Relaxed structures: Pm-3m LaSn3(100) on I4/mmm Ba4As2O(001)

5 cells of LaSn3(100) on 4 of Ba4As2O(001), with [02-1] along [010]; the film is strained by −3.9% and −3.9% in the plane and +4.5% along its normal. The learned potential PET-MAD placed the film on the substrate, for up to three pairs of terminations. DFT then relaxed up to 6 Å on each side of the interface, with the rest of the substrate held and the rest of the film rigid, and the same atoms of each slab alone.

The interface (24 As, 48 Ba, 15 La, 12 O and 45 Sn atoms), relaxed in r2SCAN+rVV10:
144
Lattice="10.2722 0 0 0 10.2722 0 0 0 51.84" pbc="T T F"
Ba 0.001 0.014 6.58
Ba 5.137 0.014 6.58
Ba 0.001 5.15 6.58
Ba 5.137 5.15 6.58
As 2.565 2.566 7.313
As 7.701 2.566 7.313
As 2.565 7.702 7.313
As 7.701 7.702 7.313
O 0.003 0.004 9.144
O 5.139 0.004 9.144
O 0.003 5.14 9.144
O 5.139 5.14 9.144
Ba 2.565 0.003 9.556
Ba 7.701 0.003 9.556
Ba 5.133 2.574 9.56
Ba 10.269 2.574 9.56
Ba 2.565 5.139 9.556
Ba 7.701 5.139 9.556
Ba 5.133 7.71 9.56
Ba 10.269 7.71 9.56
As 2.568 2.568 12.05
As 7.704 2.568 12.05
As 2.568 7.704 12.05
As 7.704 7.704 12.05
Ba 0 0 12.728
Ba 5.136 0 12.728
Ba 0 5.136 12.728
Ba 5.136 5.136 12.728
Ba 2.568 2.568 15.31
Ba 7.704 2.568 15.31
Ba 2.568 7.704 15.31
Ba 7.704 7.704 15.31
As 0 0 15.989
As 5.136 0 15.989
As 0 5.136 15.989
As 5.136 5.136 15.989
Ba 2.568 0 18.33
Ba 7.704 0 18.33
Ba 0 2.568 18.33
O 2.568 2.568 18.33
Ba 5.136 2.568 18.33
O 7.704 2.568 18.33
Ba 2.568 5.136 18.33
Ba 7.704 5.136 18.33
Ba 0 7.704 18.33
O 2.568 7.704 18.33
Ba 5.136 7.704 18.33
O 7.704 7.704 18.33
As 0 0 20.671
As 5.136 0 20.671
As 0 5.136 20.671
As 5.136 5.136 20.671
Ba 2.568 2.568 21.349
Ba 7.704 2.568 21.349
Ba 2.568 7.704 21.349
Ba 7.704 7.704 21.349
Ba 0 0 23.931
Ba 5.136 0 23.931
Ba 0 5.136 23.931
Ba 5.136 5.136 23.931
As 2.568 2.568 24.61
As 7.704 2.568 24.61
As 2.568 7.704 24.61
As 7.704 7.704 24.61
O 0.008 5.143 26.612
O 0.003 0.008 26.676
O 5.144 0 26.693
Ba 2.572 0.022 26.849
O 5.143 5.141 26.76
Ba 0.004 2.582 26.89
Ba 5.161 2.565 26.919
Ba 7.725 5.143 26.872
Ba 0.007 7.705 26.925
Ba 5.15 7.713 26.876
Ba 7.715 0.002 26.998
Ba 2.565 5.131 26.963
As 2.582 2.587 29.25
As 7.793 2.62 29.241
As 2.584 7.744 29.182
As 7.733 7.687 29.279
Ba 5.294 5.179 30.022
Ba 0.22 0.093 30.128
Ba 4.894 10.22 30.142
Ba 10.099 5.077 30.258
Sn 6.967 2.186 31.865
Sn 2.179 7.473 31.87
Sn 3.21 2.741 31.985
Sn 8.062 7.951 32.039
Sn 7.189 4.881 33.019
Sn 0.501 3.269 33.126
Sn 2.431 10.177 33.082
Sn 9.188 0.644 33.151
Sn 4.238 5.782 33.239
Sn 5.379 8.806 33.213
Sn 9.78 5.983 33.864
Sn 7.447 9.968 35.386
Sn 5.333 3.777 35.525
Sn 3.376 7.833 35.468
Sn 1.265 1.677 35.635
La 8.444 2.843 35.636
La 0.251 8.859 35.632
La 4.373 0.674 35.707
La 2.245 4.798 35.722
La 6.511 6.848 35.718
Sn 9.496 0.69 38.095
Sn 6.414 1.717 38.095
Sn 3.333 2.745 38.095
Sn 0.251 3.772 38.095
Sn 7.441 4.799 38.095
Sn 4.36 5.826 38.095
Sn 1.278 6.853 38.095
Sn 8.469 7.881 38.095
Sn 5.387 8.908 38.095
Sn 2.305 9.935 38.095
La 4.36 0.69 40.593
Sn 1.278 1.717 40.593
La 8.469 2.745 40.593
Sn 5.387 3.772 40.593
La 2.305 4.799 40.593
Sn 9.496 5.826 40.593
La 6.414 6.853 40.593
Sn 3.333 7.881 40.593
La 0.251 8.908 40.593
Sn 7.441 9.935 40.593
Sn 9.5 0.697 43.008
Sn 6.41 1.721 43.01
Sn 3.337 2.752 43.008
Sn 0.247 3.776 43.01
Sn 7.446 4.806 43.008
Sn 4.356 5.83 43.01
Sn 1.282 6.861 43.008
Sn 8.464 7.885 43.01
Sn 5.391 8.915 43.008
Sn 2.301 9.939 43.01
La 4.34 0.686 45.375
Sn 1.257 1.711 45.381
La 8.449 2.741 45.375
Sn 5.366 3.765 45.381
La 2.286 4.795 45.375
Sn 9.475 5.82 45.381
La 6.395 6.85 45.375
Sn 3.312 7.874 45.381
La 0.231 8.904 45.375
Sn 7.421 9.928 45.381

The strained slab of Pm-3m LaSn3(100) alone (15 La and 45 Sn atoms), relaxed in r2SCAN+rVV10:
60
Lattice="10.2722 0 0 0 10.2722 0 0 0 25.6" pbc="T T F"
Sn 9.599 0.764 6.508
Sn 6.517 1.789 6.51
Sn 3.435 2.818 6.508
Sn 0.354 3.843 6.51
Sn 7.544 4.873 6.508
Sn 4.463 5.898 6.51
Sn 1.381 6.927 6.508
Sn 8.571 7.952 6.51
Sn 5.49 8.982 6.508
Sn 2.408 10.007 6.51
Sn 1.381 1.787 8.705
Sn 5.49 3.841 8.705
Sn 9.599 5.896 8.705
Sn 3.436 7.95 8.705
Sn 7.545 10.005 8.705
La 4.463 0.758 9.369
La 8.572 2.813 9.369
La 2.408 4.867 9.369
La 6.517 6.921 9.369
La 0.354 8.976 9.369
Sn 9.598 0.757 11.787
Sn 6.517 1.784 11.787
Sn 3.435 2.811 11.787
Sn 0.353 3.839 11.787
Sn 7.544 4.866 11.787
Sn 4.462 5.893 11.787
Sn 1.381 6.92 11.787
Sn 8.571 7.947 11.787
Sn 5.489 8.975 11.787
Sn 2.408 10.002 11.787
La 4.462 0.757 14.285
Sn 1.381 1.784 14.285
La 8.571 2.811 14.285
Sn 5.489 3.839 14.285
La 2.408 4.866 14.285
Sn 9.598 5.893 14.285
La 6.517 6.92 14.285
Sn 3.435 7.947 14.285
La 0.353 8.975 14.285
Sn 7.544 10.002 14.285
Sn 9.602 0.764 16.7
Sn 6.513 1.788 16.702
Sn 3.439 2.818 16.7
Sn 0.349 3.842 16.702
Sn 7.548 4.873 16.7
Sn 4.458 5.897 16.702
Sn 1.385 6.927 16.7
Sn 8.567 7.951 16.702
Sn 5.494 8.982 16.7
Sn 2.404 10.006 16.702
La 4.443 0.753 19.067
Sn 1.36 1.777 19.073
La 8.552 2.808 19.067
Sn 5.469 3.832 19.073
La 2.388 4.862 19.067
Sn 9.578 5.886 19.073
La 6.497 6.916 19.067
Sn 3.414 7.941 19.073
La 0.334 8.971 19.067
Sn 7.523 9.995 19.073

The interface (24 As, 48 Ba, 15 La, 12 O and 45 Sn atoms), relaxed in r2SCAN+rVV10:
144
Lattice="10.2722 0 0 0 10.2722 0 0 0 53.76" pbc="T T F"
Ba 0.001 0.014 7.373
Ba 5.137 0.014 7.373
Ba 0.001 5.15 7.373
Ba 5.137 5.15 7.373
As 2.565 2.566 8.106
As 7.701 2.566 8.106
As 2.565 7.702 8.106
As 7.701 7.702 8.106
O 0.003 0.004 9.938
O 5.139 0.004 9.938
O 0.003 5.14 9.938
O 5.139 5.14 9.938
Ba 2.565 0.003 10.349
Ba 7.701 0.003 10.349
Ba 2.565 5.139 10.349
Ba 7.701 5.139 10.349
Ba 5.133 2.574 10.353
Ba 10.269 2.574 10.353
Ba 5.133 7.71 10.353
Ba 10.269 7.71 10.353
As 2.568 2.568 12.843
As 7.704 2.568 12.843
As 2.568 7.704 12.843
As 7.704 7.704 12.843
Ba 0 0 13.522
Ba 5.136 0 13.522
Ba 0 5.136 13.522
Ba 5.136 5.136 13.522
Ba 2.568 2.568 16.103
Ba 7.704 2.568 16.103
Ba 2.568 7.704 16.103
Ba 7.704 7.704 16.103
As 0 0 16.782
As 5.136 0 16.782
As 0 5.136 16.782
As 5.136 5.136 16.782
Ba 2.568 0 19.123
Ba 7.704 0 19.123
Ba 0 2.568 19.123
O 2.568 2.568 19.123
Ba 5.136 2.568 19.123
O 7.704 2.568 19.123
Ba 2.568 5.136 19.123
Ba 7.704 5.136 19.123
Ba 0 7.704 19.123
O 2.568 7.704 19.123
Ba 5.136 7.704 19.123
O 7.704 7.704 19.123
As 0 0 21.464
As 5.136 0 21.464
As 0 5.136 21.464
As 5.136 5.136 21.464
Ba 2.568 2.568 22.143
Ba 7.704 2.568 22.143
Ba 2.568 7.704 22.143
Ba 7.704 7.704 22.143
Ba 0 0 24.724
Ba 5.136 0 24.724
Ba 0 5.136 24.724
Ba 5.136 5.136 24.724
As 2.568 2.568 25.403
As 7.704 2.568 25.403
As 2.568 7.704 25.403
As 7.704 7.704 25.403
Ba 5.005 2.585 27.647
O 5.154 5.149 27.57
Ba 0.134 2.615 27.738
O 0.006 5.204 27.744
Ba 2.587 5.326 27.747
Ba 10.067 7.755 27.706
Ba 2.557 10.091 27.689
Ba 7.701 5.008 27.779
Ba 5.31 7.716 27.766
O 5.098 0.021 27.917
O 10.27 0.04 28.067
Ba 7.675 0.206 28.103
As 2.655 2.624 29.953
As 2.597 7.656 30.128
As 7.811 2.801 30.166
As 7.616 7.741 30.198
Ba 0.231 0.037 30.705
Ba 0.031 5.458 30.654
Ba 4.754 10.268 30.719
Ba 5.166 5.077 30.758
Sn 7.783 1.393 32.574
Sn 2.013 3.186 32.593
La 7.135 8.455 33.216
Sn 10.074 7.457 33.701
La 2.828 6.385 33.775
La 9.013 4.16 33.907
La 4.898 2.332 34.032
Sn 5.996 5.473 34.024
Sn 3.959 9.425 34.046
La 0.774 0.358 34.082
Sn 5.971 0.173 36.236
Sn 0.819 5.309 36.231
Sn 8.045 6.459 36.191
Sn 4.95 7.428 36.23
Sn 8.877 9.489 36.182
Sn 6.975 3.302 36.343
Sn 3.82 4.353 36.307
Sn 1.74 8.4 36.28
Sn 2.833 1.293 36.37
Sn 10.018 2.31 36.366
La 0.784 0.23 38.773
Sn 7.974 1.257 38.773
La 4.893 2.284 38.773
Sn 1.811 3.311 38.773
La 9.002 4.339 38.773
Sn 5.92 5.366 38.773
La 2.838 6.393 38.773
Sn 10.029 7.42 38.773
La 6.947 8.447 38.773
Sn 3.865 9.475 38.773
Sn 5.92 0.23 41.271
Sn 2.838 1.257 41.271
Sn 10.029 2.284 41.271
Sn 6.947 3.311 41.271
Sn 3.865 4.339 41.271
Sn 0.784 5.366 41.271
Sn 7.974 6.393 41.271
Sn 4.893 7.42 41.271
Sn 1.811 8.447 41.271
Sn 9.002 9.475 41.271
La 0.785 0.233 43.63
La 4.894 2.288 43.63
La 9.003 4.342 43.63
La 2.84 6.397 43.63
La 6.949 8.451 43.63
Sn 7.981 1.263 44.405
Sn 1.817 3.317 44.405
Sn 5.926 5.372 44.405
Sn 10.035 7.426 44.405
Sn 3.872 9.48 44.405
Sn 5.923 0.243 46.538
Sn 2.843 1.269 46.539
Sn 10.032 2.297 46.538
Sn 6.951 3.323 46.539
Sn 3.869 4.352 46.538
Sn 0.788 5.378 46.539
Sn 7.978 6.406 46.538
Sn 4.897 7.432 46.539
Sn 1.814 8.46 46.538
Sn 9.006 9.486 46.539

The strained slab of Pm-3m LaSn3(100) alone (15 La and 45 Sn atoms), relaxed in r2SCAN+rVV10:
60
Lattice="10.2722 0 0 0 10.2722 0 0 0 26.88" pbc="T T F"
Sn 5.9 5.428 7.103
Sn 7.957 1.312 7.192
Sn 1.786 3.369 7.181
Sn 10.014 7.487 7.2
Sn 3.84 9.541 7.203
La 0.762 0.294 7.445
La 4.874 2.354 7.431
La 8.975 4.402 7.43
La 2.824 6.451 7.432
La 6.924 8.503 7.432
Sn 5.902 0.294 9.764
Sn 2.818 1.332 9.767
Sn 10.005 2.35 9.767
Sn 6.922 3.387 9.762
Sn 3.858 4.409 9.762
Sn 0.767 5.428 9.764
Sn 7.951 6.452 9.764
Sn 4.882 7.473 9.763
Sn 1.802 8.512 9.768
Sn 8.982 9.534 9.768
La 0.768 0.294 12.226
Sn 7.959 1.321 12.226
La 4.877 2.348 12.226
Sn 1.796 3.376 12.226
La 8.986 4.403 12.226
Sn 5.904 5.43 12.226
La 2.823 6.457 12.226
Sn 10.013 7.484 12.226
La 6.932 8.512 12.226
Sn 3.85 9.539 12.226
Sn 5.904 0.294 14.724
Sn 2.823 1.321 14.724
Sn 10.013 2.348 14.724
Sn 6.932 3.376 14.724
Sn 3.85 4.403 14.724
Sn 0.768 5.43 14.724
Sn 7.959 6.457 14.724
Sn 4.877 7.484 14.724
Sn 1.796 8.512 14.724
Sn 8.986 9.539 14.724
La 0.77 0.297 17.084
La 4.879 2.352 17.084
La 8.988 4.406 17.084
La 2.824 6.461 17.084
La 6.933 8.515 17.084
Sn 7.965 1.327 17.858
Sn 1.802 3.381 17.858
Sn 5.911 5.436 17.858
Sn 10.02 7.49 17.858
Sn 3.856 9.545 17.858
Sn 5.908 0.307 19.992
Sn 2.827 1.333 19.992
Sn 10.017 2.361 19.992
Sn 6.936 3.387 19.992
Sn 3.853 4.416 19.992
Sn 0.773 5.442 19.992
Sn 7.962 6.47 19.992
Sn 4.881 7.496 19.992
Sn 1.799 8.525 19.992
Sn 8.99 9.55 19.992
